Relaxed point defects in CrTi2N3 (P4/nmm)

Each is one defect in a periodic cell, named by the atoms that it adds and removes. Nearby atoms may have rearranged, and its site needn't be the most stable one. Unless it was free, the lattice is the bulk crystal's, which may come from another functional.

One interstitial H atom (Cr8HN24Ti16, net moment 0.4 μB), relaxed in r2SCAN with the lattice free:
49
Lattice="2.9857 2.9493 12.629 2.981 8.9109 12.6152 -11.946 -11.8554 -25.2435" pbc="T T T"
Ti -9.706 -9.637 -17.895
Ti -8.202 -8.079 -15.931
N -9.697 -6.645 -15.756
N -9.694 -9.618 -15.728
N -8.209 -8.095 -13.587
N -8.204 -5.162 -13.646
Cr -8.211 -5.182 -11.6
N -8.207 -5.195 -9.514
Ti -6.71 -3.707 -9.503
N -8.21 -2.216 -9.503
N -6.713 -3.702 -7.396
Ti -5.219 -2.207 -7.369
N -6.717 -0.722 -7.401
N -5.217 -5.187 -5.291
Ti -6.723 -3.688 -5.286
Ti -3.713 -3.69 -5.278
N -5.22 -2.206 -5.249
N -3.726 -3.7 -3.125
Ti -5.22 -2.19 -3.128
N -3.726 -0.713 -3.113
H -5.208 -0.041 -1.549
Cr -3.587 -0.83 -0.99
Cr -0.865 -0.809 -0.984
N -2.233 0.746 -1.018
Cr -3.728 2.243 -1.035
N -3.718 -0.759 1.025
Cr -2.235 0.753 1.033
N -3.741 2.22 1.008
Cr -5.225 0.716 1.081
N -2.234 0.733 3.111
Ti -3.731 2.229 3.109
Ti -0.736 2.219 3.119
N -2.236 3.709 3.12
N -0.74 2.226 5.227
N -0.742 5.208 5.219
Ti -2.236 3.717 5.27
Ti 0.752 3.711 5.255
Ti -0.731 2.22 7.341
N 0.756 0.74 7.366
N 0.753 3.718 7.37
Ti 0.752 3.704 9.483
Ti 0.753 6.675 9.46
Cr 2.249 5.179 11.586
N 0.756 6.631 11.613
N 2.25 5.172 13.639
N 2.227 8.146 13.64
Cr 0.743 6.635 13.691
Ti 2.236 8.147 15.732
Ti 3.737 9.644 17.87
